Relaxed structures from a DFT study of the Σ25 (430)[001] symmetric tilt grain boundary in fluorite NiSi2

They can include metastable forms and reference structures, such as a clean host or a free molecule. Learned potentials proposed many of the starting structures, and made any amorphous part.

One form of the boundary (42 Ni and 84 Si atoms), relaxed in r2SCAN:
126
Lattice="5.3861 0 0 2.693 13.4652 0 0 0 22.9356" pbc="T T T"
Ni 5.476 10.106 0.376
Si 4.093 12.022 0.484
Si 6.763 12.044 0.506
Ni 2.708 0.48 0.561
Si 1.331 2.388 0.628
Si 4.099 2.366 0.651
Ni 2.73 4.193 0.907
Si 1.394 6.036 1.345
Si 4.062 6.038 1.374
Ni 2.727 7.932 1.773
Si 4.074 9.813 2.155
Si 6.815 9.811 2.162
Ni 2.752 11.726 2.369
Si 1.411 0.158 2.478
Si 4.064 0.167 2.467
Ni 5.428 2.038 2.576
Si 1.38 3.92 2.81
Si 4.086 3.914 2.811
Ni 5.425 5.786 3.255
Si 4.092 7.658 3.619
Si 6.763 7.663 3.626
Ni 5.426 9.529 4.055
Si 4.077 11.416 4.25
Si 6.808 11.394 4.254
Ni 5.452 13.29 4.38
Si 1.393 1.722 4.477
Si 4.086 1.748 4.49
Ni 2.733 3.622 4.634
Si 1.438 5.511 5.064
Si 4.048 5.494 5.102
Ni 2.742 7.416 5.478
Si 4.138 9.274 5.978
Si 6.763 9.27 5.964
Ni 2.758 11.099 6.199
Ni 5.425 1.404 6.328
Si 4.098 12.989 6.275
Si 6.76 12.967 6.293
Si 1.36 3.326 6.492
Si 4.116 3.348 6.549
Ni 5.465 5.221 6.863
Si 4.25 7.158 7.217
Si 6.803 7.136 7.364
Ni 5.515 8.967 8.042
Si 1.341 1.149 8.231
Si 4.065 1.169 8.213
Ni 2.693 2.951 8.245
Si 4.058 10.805 8.195
Si 6.812 10.857 8.17
Ni 5.404 12.727 8.198
Si 1.678 4.986 8.475
Si 3.487 6.326 9.181
Ni 5.214 4.834 9.668
Si 4.022 3.019 10.034
Si 1.24 3.054 10.006
Ni 5.373 1.105 10.119
Ni 2.705 10.835 10.145
Si 4.053 12.743 10.112
Si 6.717 12.728 10.122
Si 4.103 8.933 10.314
Si 6.65 8.914 10.293
Ni 2.679 7.222 11.033
Si 1.305 5.329 11.321
Si 3.925 5.253 11.447
Ni 2.603 3.359 11.844
Si 1.316 1.421 11.974
Si 3.986 1.443 11.952
Ni 5.371 12.985 12.029
Si 3.98 11.1 12.119
Si 6.748 11.077 12.096
Ni 5.349 9.272 12.374
Si 4.017 7.427 12.842
Si 6.686 7.429 12.813
Ni 5.352 5.533 13.24
Si 1.264 3.654 13.63
Si 4.005 3.653 13.623
Ni 5.328 1.739 13.837
Si 4.015 13.299 13.935
Si 6.668 13.307 13.945
Ni 2.651 11.427 14.044
Si 6.7 9.545 14.278
Si 3.993 9.552 14.279
Ni 2.654 7.679 14.723
Si 1.316 5.802 15.094
Si 3.988 5.807 15.086
Ni 2.653 3.936 15.523
Si 4.002 2.05 15.717
Si 1.271 2.071 15.722
Ni 2.627 0.175 15.848
Si 6.686 11.744 15.944
Si 3.993 11.717 15.958
Ni 5.346 9.843 16.101
Si 6.641 7.955 16.532
Si 4.031 7.972 16.569
Ni 5.337 6.049 16.945
Si 1.316 4.195 17.432
Si 3.941 4.191 17.445
Si 3.981 0.476 17.742
Ni 5.321 2.366 17.667
Si 1.319 0.498 17.76
Ni 2.654 12.062 17.796
Si 3.963 10.117 18.017
Si 6.719 10.139 17.96
Ni 2.614 8.244 18.331
Si 3.83 6.307 18.685
Si 1.276 6.33 18.832
Ni 2.564 4.498 19.509
Si 1.267 2.609 19.638
Ni 2.675 0.738 19.666
Si 4.021 2.66 19.663
Ni 5.386 10.514 19.712
Si 4.014 12.296 19.681
Si 6.738 12.316 19.699
Si 6.401 8.479 19.943
Si 4.592 7.139 20.649
Ni 2.865 8.631 21.136
Si 4.057 10.446 21.502
Si 6.839 10.411 21.474
Si 1.362 0.737 21.589
Si 4.026 0.723 21.58
Ni 5.375 2.631 21.613
Ni 2.706 12.36 21.587
Si 3.976 4.532 21.782
Si 1.429 4.551 21.761
Ni 5.4 6.244 22.501
Si 6.774 8.136 22.789
Si 4.154 8.212 22.915

One form of the boundary (46 Ni and 92 Si atoms), relaxed in r2SCAN:
138
Lattice="5.3861 0 0 2.693 13.4652 0 0 0 25.3509" pbc="T T T"
Si 3.986 8.008 0.127
Si 6.651 8.033 0.131
Ni 5.311 9.915 0.322
Si 3.951 11.795 0.544
Si 6.68 11.781 0.552
Ni 2.633 0.175 0.845
Si 1.272 2.023 1.203
Si 3.974 2.029 1.222
Ni 2.622 3.914 1.5
Si 1.291 5.807 1.783
Si 3.94 5.808 1.773
Ni 2.613 7.73 1.974
Si 3.966 9.627 2.213
Si 6.659 9.642 2.231
Ni 2.629 11.496 2.441
Si 3.982 13.359 2.749
Si 6.665 13.366 2.761
Ni 5.34 1.752 3.123
Si 1.303 3.594 3.397
Si 3.962 3.575 3.391
Ni 5.303 5.483 3.611
Si 3.998 7.434 3.809
Si 6.6 7.445 3.811
Ni 5.304 9.357 4.082
Si 3.953 11.273 4.404
Si 6.674 11.275 4.423
Ni 5.307 13.117 4.556
Si 4.053 1.35 5.138
Si 1.237 1.393 5.107
Ni 2.653 3.263 5.306
Si 1.32 5.175 5.425
Si 3.947 5.197 5.449
Ni 2.586 7.141 5.567
Si 3.887 9.084 5.907
Si 6.665 9.158 6.009
Ni 2.629 11.067 6.273
Si 4.191 12.761 6.631
Ni 5.386 1.053 7.178
Si 1.344 2.979 7.235
Si 4.022 2.957 7.21
Ni 5.36 4.836 7.251
Si 4.037 6.798 7.345
Si 6.588 6.831 7.37
Si 6.535 12.581 7.388
Ni 5.204 8.655 7.68
Si 3.443 10.172 8.157
Si 7.074 8.761 8.881
Si 1.359 4.869 9.099
Si 4.043 4.902 9.127
Ni 2.678 6.699 9.103
Si 1.366 1.031 9.217
Si 4.168 1.108 9.234
Ni 2.725 2.971 9.152
Ni 5.582 12.743 9.711
Si 6.857 10.901 10.1
Si 4.235 10.927 10.181
Ni 5.492 8.999 10.526
Si 4.141 7.1 10.759
Si 6.736 7.071 10.839
Ni 5.432 5.119 10.976
Si 1.426 3.241 11.087
Si 4.071 3.226 11.076
Ni 5.467 1.395 11.282
Si 4.171 13.04 11.562
Si 6.806 13.032 11.627
Ni 2.788 11.173 12.018
Si 4.089 9.256 12.296
Si 6.845 9.276 12.337
Ni 2.763 7.355 12.653
Si 1.428 5.432 12.806
Si 4.093 5.457 12.803
Ni 2.768 3.551 12.997
Si 1.399 1.684 13.228
Si 4.128 1.67 13.219
Ni 5.446 13.291 13.52
Si 4.105 11.437 13.898
Si 6.807 11.443 13.878
Ni 5.457 9.552 14.175
Si 4.14 7.657 14.449
Si 6.788 7.659 14.458
Ni 5.466 5.735 14.649
Si 1.42 3.823 14.906
Si 4.113 3.838 14.889
Ni 5.45 1.97 15.117
Si 1.414 0.099 15.436
Si 4.097 0.106 15.424
Ni 2.739 11.713 15.798
Si 4.117 9.89 16.067
Si 6.776 9.871 16.072
Ni 2.776 7.982 16.287
Si 1.479 6.02 16.487
Si 4.081 6.031 16.484
Ni 2.775 4.108 16.758
Si 1.405 2.19 17.098
Si 4.127 2.193 17.08
Ni 2.772 0.349 17.231
Si 4.026 12.115 17.813
Si 6.842 12.072 17.782
Ni 5.426 10.202 17.982
Si 4.132 8.268 18.124
Si 6.76 8.29 18.1
Ni 5.493 6.324 18.242
Si 4.192 4.381 18.582
Si 1.414 4.307 18.684
Ni 5.45 2.398 18.948
Si 3.888 0.704 19.307
Ni 2.719 8.629 19.926
Si 4.057 10.508 19.885
Si 6.735 10.486 19.911
Ni 2.693 12.412 19.853
Si 1.492 6.634 20.045
Si 4.042 6.668 20.021
Si 1.544 0.884 20.063
Ni 2.875 4.81 20.355
Si 4.636 3.294 20.833
Si 1.005 4.705 21.557
Ni 5.401 6.766 21.778
Si 4.036 8.564 21.802
Si 6.72 8.596 21.775
Ni 5.355 10.495 21.827
Si 3.911 12.357 21.91
Si 6.713 12.435 21.892
Ni 2.497 0.722 22.386
Si 1.223 2.564 22.775
Si 3.844 2.538 22.857
Ni 2.588 4.466 23.202
Si 3.938 6.365 23.434
Si 1.344 6.394 23.515
Ni 2.647 8.346 23.651
Si 4.008 10.239 23.752
Si 6.653 10.225 23.762
Ni 2.612 12.07 23.957
Si 3.908 0.426 24.237
Si 1.274 0.434 24.303
Ni 5.291 2.292 24.693
Si 1.234 4.189 25.012
Si 3.99 4.209 24.971
Ni 5.316 6.11 25.329

One form of the boundary (42 Ni and 84 Si atoms), relaxed in r2SCAN:
126
Lattice="5.3861 0 0 2.693 13.4652 0 0 0 22.8883" pbc="T T T"
Ni 5.358 10.092 0.36
Si 4.064 12.02 0.498
Si 6.729 12.039 0.52
Ni 2.724 0.466 0.563
Si 1.332 2.34 0.631
Si 4.114 2.343 0.637
Ni 2.724 4.14 0.904
Si 1.401 6.004 1.289
Si 4.037 6.016 1.284
Ni 2.712 7.931 1.583
Si 4.019 9.796 2.134
Si 6.754 9.787 2.117
Ni 2.69 11.708 2.373
Si 1.382 0.133 2.467
Si 4.03 0.151 2.494
Ni 5.42 2.011 2.569
Si 1.362 3.897 2.782
Si 4.09 3.896 2.778
Ni 5.413 5.787 3.153
Si 4.064 7.649 3.501
Si 6.758 7.653 3.514
Ni 5.402 9.495 4.035
Si 4.025 11.361 4.248
Si 6.744 11.378 4.241
Ni 5.373 13.261 4.386
Si 1.354 1.712 4.479
Si 4.048 1.718 4.481
Ni 2.739 3.593 4.596
Si 1.45 5.486 4.942
Si 4.024 5.488 4.965
Ni 2.734 7.391 5.388
Si 6.706 9.234 5.945
Si 4.077 9.22 5.962
Ni 2.685 11.07 6.178
Ni 5.356 1.422 6.337
Si 4.025 12.967 6.276
Si 6.712 12.963 6.277
Si 1.344 3.319 6.434
Si 4.051 3.398 6.583
Ni 5.48 5.204 6.649
Si 6.652 7.137 7.214
Si 4.17 6.988 7.252
Ni 5.343 8.946 7.999
Si 6.736 10.812 8.148
Si 1.311 1.139 8.206
Si 3.993 1.18 8.203
Si 3.991 10.817 8.153
Ni 5.37 12.711 8.175
Ni 2.586 2.976 8.261
Si 1.08 4.827 8.667
Ni 4.173 4.92 8.672
Si 2.658 6.552 8.986
Si 4.108 3.098 9.967
Ni 5.347 1.127 10.085
Si 1.278 2.988 10.088
Ni 2.669 10.868 10.112
Si 4.028 12.755 10.083
Si 6.688 12.756 10.088
Si 4.101 8.98 10.253
Si 6.612 8.988 10.288
Si 4.007 5.352 11.046
Ni 2.665 7.312 10.978
Si 1.417 5.304 11.228
Ni 2.721 3.373 11.804
Si 4.015 1.446 11.942
Si 1.35 1.426 11.964
Ni 5.355 12.999 12.007
Si 3.965 11.122 12.081
Si 6.747 11.125 12.076
Ni 5.355 9.325 12.349
Si 4.042 7.449 12.728
Si 6.678 7.462 12.734
Ni 5.367 5.534 13.028
Si 1.325 3.679 13.562
Si 4.06 3.669 13.578
Ni 5.389 1.758 13.818
Si 4.049 13.314 13.938
Si 6.697 13.332 13.911
Ni 2.659 11.455 14.013
Si 3.989 9.57 14.222
Si 6.717 9.568 14.226
Ni 2.666 7.678 14.597
Si 4.015 5.816 14.945
Si 1.321 5.813 14.958
Ni 2.677 3.971 15.479
Si 1.335 2.087 15.685
Si 4.054 2.105 15.692
Ni 2.706 0.204 15.831
Si 4.031 11.747 15.925
Si 6.726 11.753 15.923
Ni 5.34 9.872 16.04
Si 4.055 7.977 16.409
Si 6.629 7.979 16.386
Ni 5.345 6.075 16.832
Si 1.373 4.231 17.389
Si 4.002 4.245 17.406
Ni 5.394 2.395 17.622
Si 1.367 0.502 17.722
Si 4.054 0.498 17.72
Ni 2.723 12.043 17.781
Si 6.735 10.146 17.878
Si 4.029 10.067 18.027
Ni 2.599 8.261 18.093
Si 1.427 6.329 18.658
Si 3.909 6.477 18.696
Ni 2.736 4.519 19.443
Ni 2.709 0.754 19.619
Si 4.089 2.649 19.597
Si 1.343 2.653 19.592
Si 4.087 12.285 19.647
Ni 5.494 10.489 19.706
Si 6.768 12.326 19.65
Ni 3.906 8.545 20.116
Si 6.999 8.638 20.111
Si 5.422 6.913 20.43
Si 3.971 10.367 21.412
Si 1.391 0.709 21.532
Si 4.051 0.71 21.527
Si 6.801 10.478 21.533
Ni 2.732 12.338 21.529
Ni 5.411 2.597 21.556
Si 1.468 4.477 21.732
Si 3.979 4.485 21.697
Ni 5.414 6.153 22.422
Si 4.072 8.113 22.49
Si 6.662 8.161 22.672

One form of the boundary (46 Ni and 92 Si atoms), relaxed in r2SCAN:
138
Lattice="5.3861 0 0 2.693 13.4652 0 0 0 25.2194" pbc="T T T"
Ni 4.04 0.982 0.16
Si 2.674 2.869 0.448
Si 5.405 2.869 0.448
Ni 4.04 4.744 0.475
Si 2.697 6.614 0.861
Si 5.382 6.614 0.861
Ni 4.04 8.459 1.227
Si 2.674 10.273 1.54
Si 5.405 10.273 1.54
Ni 4.04 12.181 1.78
Si 2.651 0.689 2.015
Si 5.428 0.689 2.015
Ni 1.347 2.58 2.404
Si 2.77 4.552 2.435
Si 5.309 4.552 2.435
Ni 1.347 6.326 2.63
Si 2.758 7.994 3.256
Si 5.321 7.994 3.256
Ni 6.733 9.924 3.443
Si 2.644 11.843 3.582
Si 5.435 11.843 3.582
Ni 4.04 0.396 3.766
Ni 1.347 4.332 4.287
Ni 4.04 4.459 4.345
Si 2.8 2.439 4.381
Si 5.279 2.439 4.381
Si 2.698 9.533 5.34
Si 5.381 9.533 5.34
Si 0.171 0.001 5.433
Si 2.522 0.001 5.433
Ni 4.04 7.529 5.357
Ni 4.04 11.386 5.385
Si 2.64 5.532 5.88
Si 5.439 5.532 5.88
Si 2.833 2.077 6.793
Si 5.246 2.077 6.793
Ni 4.04 0.054 7.146
Si 2.658 11.599 7.208
Si 5.421 11.599 7.208
Si 2.747 7.812 7.347
Si 5.332 7.812 7.347
Ni 6.733 9.672 7.28
Ni 1.347 6.021 7.804
Si 2.744 4.171 8.077
Si 5.335 4.171 8.077
Ni 1.347 2.273 8.538
Si 2.653 0.356 8.904
Si 5.427 0.356 8.904
Ni 4.04 11.896 9.054
Si 2.675 9.996 9.208
Si 5.404 9.996 9.208
Ni 4.04 8.124 9.335
Si 2.669 6.287 9.689
Si 5.41 6.287 9.689
Ni 4.04 4.423 10.023
Si 2.706 2.542 10.399
Si 5.373 2.542 10.399
Ni 4.04 0.638 10.745
Si 2.688 12.194 10.922
Si 5.391 12.194 10.922
Ni 6.733 10.315 11.134
Si 2.696 8.416 11.262
Si 5.384 8.416 11.262
Ni 1.347 6.548 11.582
Si 2.704 4.7 11.937
Si 5.375 4.7 11.937
Ni 1.347 2.826 12.265
Si 2.676 0.939 12.564
Si 5.403 0.939 12.564
Ni 4.04 12.483 12.769
Ni 4.04 8.721 13.085
Si 2.674 10.596 13.058
Si 5.405 10.596 13.058
Si 2.697 6.851 13.471
Si 5.382 6.851 13.471
Ni 4.04 5.006 13.837
Si 2.674 3.192 14.15
Si 5.405 3.192 14.15
Ni 4.04 1.284 14.39
Si 2.651 12.777 14.624
Si 5.428 12.777 14.624
Si 2.77 8.913 15.045
Si 5.309 8.913 15.045
Ni 6.733 10.885 15.014
Ni 6.733 7.14 15.24
Si 2.758 5.472 15.866
Si 5.321 5.472 15.866
Ni 1.347 3.541 16.053
Si 2.644 1.622 16.191
Si 5.435 1.622 16.191
Ni 4.04 13.07 16.376
Ni 6.733 9.133 16.897
Ni 4.04 9.007 16.955
Si 2.8 11.026 16.991
Si 5.279 11.026 16.991
Si 2.864 -0.001 18.043
Si 5.215 -0.001 18.043
Ni 4.04 2.079 17.995
Si 2.698 3.932 17.95
Si 5.381 3.932 17.95
Ni 4.04 5.936 17.967
Si 2.64 7.933 18.49
Si 5.439 7.933 18.49
Si 2.833 11.389 19.403
Si 5.246 11.389 19.403
Si 2.658 1.866 19.817
Si 5.421 1.866 19.817
Ni 4.04 13.412 19.756
Ni 1.347 3.793 19.889
Si 2.747 5.654 19.957
Si 5.332 5.654 19.957
Ni 6.733 7.444 20.414
Si 2.744 9.294 20.687
Si 5.335 9.294 20.687
Ni 6.733 11.193 21.148
Si 2.653 13.109 21.513
Si 5.427 13.109 21.513
Ni 4.04 1.569 21.664
Si 2.675 3.469 21.818
Si 5.404 3.469 21.818
Ni 4.04 5.341 21.945
Si 2.669 7.178 22.299
Si 5.41 7.178 22.299
Ni 4.04 9.042 22.633
Si 2.706 10.924 23.008
Si 5.373 10.924 23.008
Ni 4.04 12.828 23.355
Si 2.688 1.271 23.532
Si 5.391 1.271 23.532
Ni 1.347 3.15 23.744
Si 2.696 5.049 23.871
Si 5.384 5.049 23.871
Ni 6.733 6.917 24.191
Si 2.704 8.765 24.546
Si 5.375 8.765 24.546
Ni 6.733 10.639 24.875
Si 2.676 12.526 25.173
Si 5.403 12.526 25.173

The cleaved cell (42 Ni and 84 Si atoms), relaxed in r2SCAN:
126
Lattice="5.3861 0 0 2.693 13.4652 0 0 0 35.9356" pbc="T T F"
Si 1.421 6.773 6.789
Si 3.861 6.774 6.79
Ni 5.332 4.987 7.069
Si 1.389 3.064 7.268
Si 3.893 3.065 7.267
Ni 5.333 1.182 7.6
Si 4.079 12.756 7.767
Si 6.586 12.755 7.765
Ni 2.64 10.806 8.019
Si 3.973 8.881 8.064
Si 6.694 8.88 8.064
Ni 2.642 6.966 8.795
Si 1.29 5.141 8.883
Si 3.993 5.142 8.887
Ni 2.642 3.297 9.294
Si 1.285 1.431 9.391
Si 3.995 1.43 9.39
Si 3.993 11.149 9.8
Si 6.67 11.148 9.798
Ni 5.332 13.057 9.79
Ni 5.333 9.237 10.036
Si 4.019 7.359 10.481
Si 6.649 7.361 10.479
Ni 5.337 5.45 10.796
Si 1.297 3.587 11.09
Si 3.985 3.589 11.093
Ni 5.334 1.715 11.342
Si 3.98 13.306 11.578
Si 6.682 13.311 11.575
Ni 2.635 11.404 11.722
Si 3.981 9.524 11.927
Si 6.683 9.516 11.928
Ni 2.646 7.65 12.355
Si 1.313 5.751 12.635
Si 3.966 5.75 12.634
Ni 2.642 3.875 12.989
Si 1.28 2.013 13.238
Si 3.994 2.005 13.233
Ni 2.634 0.139 13.479
Si 3.988 11.701 13.607
Si 6.68 11.723 13.601
Ni 5.333 9.815 13.766
Si 4.004 7.938 14.2
Si 6.647 7.921 14.163
Ni 5.324 6.032 14.478
Si 1.275 4.144 14.854
Si 3.971 4.142 14.884
Ni 5.323 2.296 15.154
Si 1.34 0.486 15.394
Si 3.963 0.468 15.379
Ni 2.656 12.059 15.446
Si 6.726 10.116 15.611
Si 3.953 10.092 15.677
Ni 2.607 8.211 15.981
Si 3.864 6.26 16.289
Si 1.264 6.26 16.396
Ni 2.585 4.404 16.688
Si 1.244 2.627 17.209
Si 4.052 2.668 17.227
Ni 2.676 0.739 17.329
Si 4.027 12.291 17.319
Si 6.734 12.314 17.341
Ni 5.393 10.496 17.351
Si 6.384 8.427 17.592
Si 4.611 7.046 18.323
Ni 2.87 8.579 18.776
Si 4.049 10.422 19.126
Si 6.852 10.387 19.098
Si 4.04 0.762 19.239
Ni 2.714 12.37 19.205
Si 1.367 0.772 19.254
Ni 5.392 2.675 19.286
Si 1.509 4.519 19.734
Si 3.955 4.502 19.767
Ni 5.418 6.233 20.273
Si 6.784 8.118 20.465
Si 4.167 8.193 20.569
Ni 5.479 10.116 20.924
Si 4.114 12.044 21.025
Si 6.757 12.065 21.045
Ni 2.722 0.505 21.18
Si 1.327 2.396 21.317
Si 4.13 2.379 21.339
Ni 2.737 4.142 21.847
Si 1.4 6.005 22.086
Si 4.084 6.001 22.103
Ni 2.746 7.916 22.372
Si 4.069 9.817 22.693
Si 6.835 9.809 22.696
Ni 2.757 11.75 22.855
Si 1.4 0.187 23.095
Si 4.087 0.185 23.086
Ni 5.434 2.054 23.274
Si 1.411 3.898 23.709
Si 4.074 3.9 23.705
Ni 5.441 5.759 24.011
Si 4.11 7.644 24.238
Si 6.768 7.646 24.237
Ni 5.439 9.537 24.547
Si 4.106 11.442 24.725
Si 6.782 11.437 24.718
Ni 5.445 13.317 24.95
Si 1.42 1.762 25.202
Si 4.075 1.762 25.208
Ni 2.747 3.634 25.608
Si 1.412 5.518 25.935
Si 4.08 5.518 25.936
Ni 2.748 7.421 26.023
Si 4.096 9.26 26.447
Si 6.784 9.258 26.448
Ni 2.746 11.152 26.511
Ni 5.444 1.392 26.93
Si 4.109 13 26.864
Si 6.774 13.001 26.863
Si 1.341 3.322 27.555
Si 4.154 3.321 27.553
Ni 5.44 5.253 27.709
Si 1.493 7.127 28.039
Si 4 7.126 28.04
Ni 5.44 9.012 28.238
Si 3.986 10.878 28.525
Si 6.894 10.878 28.525
Ni 5.441 12.723 28.678
Si 1.244 1.049 28.953
Si 4.253 1.05 28.95
Ni 2.748 2.66 29.147

The cleaved cell (42 Ni and 84 Si atoms), relaxed in r2SCAN:
126
Lattice="5.3861 0 0 2.693 13.4652 0 0 0 35.9356" pbc="T T F"
Si 1.422 3.086 6.871
Si 3.859 3.087 6.868
Ni 5.333 1.306 7.132
Si 4.082 12.863 7.279
Si 6.582 12.864 7.276
Ni 2.638 10.955 7.538
Si 4.062 9.024 7.693
Si 6.6 9.023 7.688
Ni 2.64 7.089 8.029
Si 1.3 5.177 8.145
Si 3.98 5.178 8.149
Ni 2.643 3.275 8.887
Si 1.284 1.455 8.951
Si 3.996 1.455 8.951
Si 3.985 11.18 9.319
Si 6.676 11.179 9.318
Ni 5.332 13.069 9.308
Ni 5.331 9.326 9.686
Si 3.995 7.425 9.803
Si 6.67 7.429 9.801
Ni 5.336 5.533 10.131
Si 1.272 3.663 10.581
Si 4.008 3.664 10.585
Ni 5.335 1.761 10.885
Si 3.985 13.353 11.101
Si 6.676 13.359 11.099
Ni 2.635 11.457 11.237
Si 3.968 9.57 11.469
Si 6.694 9.564 11.467
Ni 2.644 7.673 11.741
Si 1.286 5.801 12.034
Si 3.99 5.802 12.031
Ni 2.641 3.948 12.482
Si 1.29 2.075 12.744
Si 3.981 2.066 12.737
Ni 2.632 0.189 13.006
Si 3.996 11.741 13.117
Si 6.67 11.763 13.108
Ni 5.333 9.856 13.296
Si 4.004 7.968 13.623
Si 6.646 7.951 13.586
Ni 5.323 6.062 13.913
Si 1.286 4.201 14.355
Si 3.954 4.199 14.387
Ni 5.319 2.359 14.655
Si 1.322 0.529 14.891
Si 3.975 0.51 14.876
Ni 2.652 12.09 14.948
Si 6.725 10.146 15.115
Si 3.951 10.123 15.173
Ni 2.605 8.241 15.404
Si 3.876 6.311 15.734
Si 6.64 6.32 15.831
Ni 2.571 4.474 16.246
Si 1.249 2.659 16.688
Si 4.037 2.702 16.704
Ni 2.672 0.77 16.811
Si 4.027 12.313 16.812
Si 6.725 12.336 16.834
Ni 5.388 10.514 16.857
Si 6.41 8.449 17.062
Si 4.576 7.118 17.77
Ni 2.856 8.621 18.298
Si 6.846 10.418 18.598
Si 4.045 10.455 18.629
Si 1.36 0.789 18.727
Si 4.035 0.779 18.712
Ni 5.385 2.697 18.729
Ni 2.708 12.395 18.697
Si 1.495 4.576 19.056
Si 3.977 4.553 19.144
Ni 5.422 6.283 19.681
Si 6.785 8.167 19.98
Si 4.162 8.23 20.073
Ni 5.475 10.146 20.43
Si 4.103 12.065 20.525
Si 6.759 12.084 20.543
Ni 2.717 0.521 20.645
Si 1.331 2.426 20.737
Si 4.117 2.403 20.761
Ni 2.735 4.197 21.202
Si 1.402 6.061 21.491
Si 4.081 6.056 21.506
Ni 2.746 7.955 21.908
Si 6.823 9.843 22.212
Si 4.076 9.851 22.209
Ni 2.753 11.776 22.377
Si 1.411 0.201 22.569
Si 4.067 0.2 22.56
Ni 5.429 2.065 22.69
Si 1.371 3.936 23.038
Si 4.107 3.939 23.038
Ni 5.438 5.821 23.377
Si 4.094 7.681 23.779
Si 6.78 7.683 23.778
Ni 5.436 9.563 24.07
Si 4.105 11.472 24.249
Si 6.776 11.466 24.244
Ni 5.441 13.352 24.463
Si 1.383 1.769 24.63
Si 4.103 1.769 24.635
Ni 2.743 3.64 24.857
Si 1.413 5.533 25.25
Si 4.073 5.532 25.251
Ni 2.744 7.398 25.665
Si 4.079 9.297 25.972
Si 6.797 9.297 25.971
Ni 2.744 11.21 26.035
Si 4.1 13.053 26.397
Si 6.777 13.054 26.397
Ni 5.44 1.474 26.461
Si 1.465 3.36 26.756
Si 4.022 3.358 26.756
Ni 5.436 5.155 26.981
Si 4.086 7.058 27.667
Si 6.788 7.057 27.668
Ni 5.439 8.95 27.749
Si 4.008 10.876 28.04
Si 6.867 10.876 28.04
Ni 5.438 12.76 28.205
Si 1.43 1.178 28.507
Si 4.059 1.178 28.505
Ni 5.438 3.037 28.535
Ni 2.744 3.196 28.64
Si 1.317 5.027 29.067
Si 4.171 5.028 29.066

The cleaved cell (42 Ni and 84 Si atoms), relaxed in r2SCAN under constraints:
126
Lattice="5.3861 0 0 2.693 13.4652 0 0 0 35.9356" pbc="T T F"
Si 1.431 6.784 6.909
Si 3.867 6.783 6.908
Ni 5.341 5.007 7.218
Si 1.406 3.104 7.454
Si 3.892 3.104 7.453
Ni 5.342 1.235 7.756
Si 4.085 12.811 7.871
Si 6.596 12.809 7.869
Ni 2.649 10.84 8.107
Si 3.968 8.9 8.163
Si 6.717 8.898 8.165
Ni 2.652 6.986 8.91
Si 1.293 5.173 9.041
Si 4.008 5.173 9.046
Ni 2.649 3.344 9.497
Si 1.289 1.479 9.554
Si 4.007 1.48 9.551
Si 4.01 11.188 9.879
Si 6.671 11.186 9.877
Ni 5.341 13.101 9.889
Ni 5.341 9.266 10.11
Si 4.035 7.387 10.586
Si 6.652 7.389 10.583
Ni 5.348 5.49 10.954
Si 1.31 3.638 11.3
Si 3.988 3.641 11.302
Ni 5.339 1.766 11.518
Si 3.984 13.347 11.676
Si 6.687 13.355 11.678
Ni 2.643 11.441 11.786
Si 6.701 9.549 11.993
Si 3.982 9.557 11.993
Ni 2.654 7.679 12.436
Si 1.316 5.802 12.807
Si 3.988 5.807 12.8
Ni 2.653 3.936 13.236
Si 4.002 2.05 13.431
Si 1.271 2.071 13.435
Ni 2.627 0.175 13.561
Si 3.993 11.717 13.671
Si 6.686 11.744 13.658
Ni 5.346 9.843 13.815
Si 6.641 7.955 14.245
Si 4.031 7.972 14.283
Ni 5.337 6.049 14.659
Si 1.316 4.195 15.145
Si 3.941 4.191 15.159
Ni 5.321 2.366 15.38
Si 1.319 0.498 15.474
Si 3.981 0.476 15.456
Ni 2.654 12.062 15.51
Si 3.963 10.117 15.73
Si 6.719 10.139 15.673
Ni 2.614 8.244 16.044
Si 3.83 6.307 16.398
Si 1.276 6.33 16.546
Ni 2.564 4.498 17.223
Ni 2.675 0.738 17.379
Si 1.267 2.609 17.352
Si 4.021 2.66 17.376
Ni 5.386 10.514 17.426
Si 4.014 12.296 17.394
Si 6.738 12.316 17.412
Si 6.401 8.479 17.656
Si 4.592 7.139 18.362
Ni 2.865 8.631 18.849
Si 4.057 10.446 19.215
Si 6.839 10.411 19.187
Si 1.362 0.737 19.303
Si 4.026 0.723 19.293
Ni 5.375 2.631 19.327
Ni 2.706 12.36 19.3
Si 3.976 4.532 19.495
Si 1.429 4.551 19.474
Ni 5.4 6.244 20.214
Si 6.774 8.136 20.503
Si 4.154 8.212 20.628
Ni 5.476 10.106 21.025
Si 4.093 12.022 21.133
Ni 2.708 0.48 21.21
Si 6.763 12.044 21.155
Si 1.331 2.388 21.277
Si 4.099 2.366 21.3
Ni 2.73 4.193 21.556
Si 1.394 6.036 21.994
Si 4.062 6.038 22.023
Ni 2.727 7.932 22.422
Si 4.074 9.813 22.804
Si 6.815 9.811 22.811
Ni 2.752 11.726 23.018
Si 1.411 0.158 23.127
Si 4.064 0.167 23.116
Ni 5.428 2.038 23.225
Si 1.38 3.92 23.459
Si 4.086 3.914 23.46
Ni 5.43 5.766 23.911
Si 4.104 7.632 24.26
Si 6.751 7.636 24.263
Ni 5.427 9.514 24.649
Si 4.108 11.424 24.837
Si 6.764 11.418 24.829
Ni 5.439 13.314 24.989
Si 1.404 1.77 25.144
Si 4.075 1.772 25.15
Ni 2.738 3.649 25.384
Si 1.398 5.504 25.842
Si 4.076 5.504 25.845
Ni 2.738 7.394 26.036
Si 4.074 9.235 26.526
Si 6.787 9.234 26.525
Ni 2.737 11.137 26.61
Ni 5.436 1.406 26.887
Si 4.094 13.009 26.9
Si 6.774 13.009 26.902
Si 1.344 3.331 27.406
Si 4.135 3.329 27.405
Ni 5.431 5.238 27.622
Si 1.476 7.078 28.037
Si 3.998 7.076 28.038
Ni 5.431 8.987 28.298
Si 3.996 10.88 28.605
Si 6.867 10.881 28.606
Ni 5.432 12.756 28.705
Si 1.242 1.117 28.928
Si 4.238 1.116 28.927
Ni 2.74 2.75 29.027
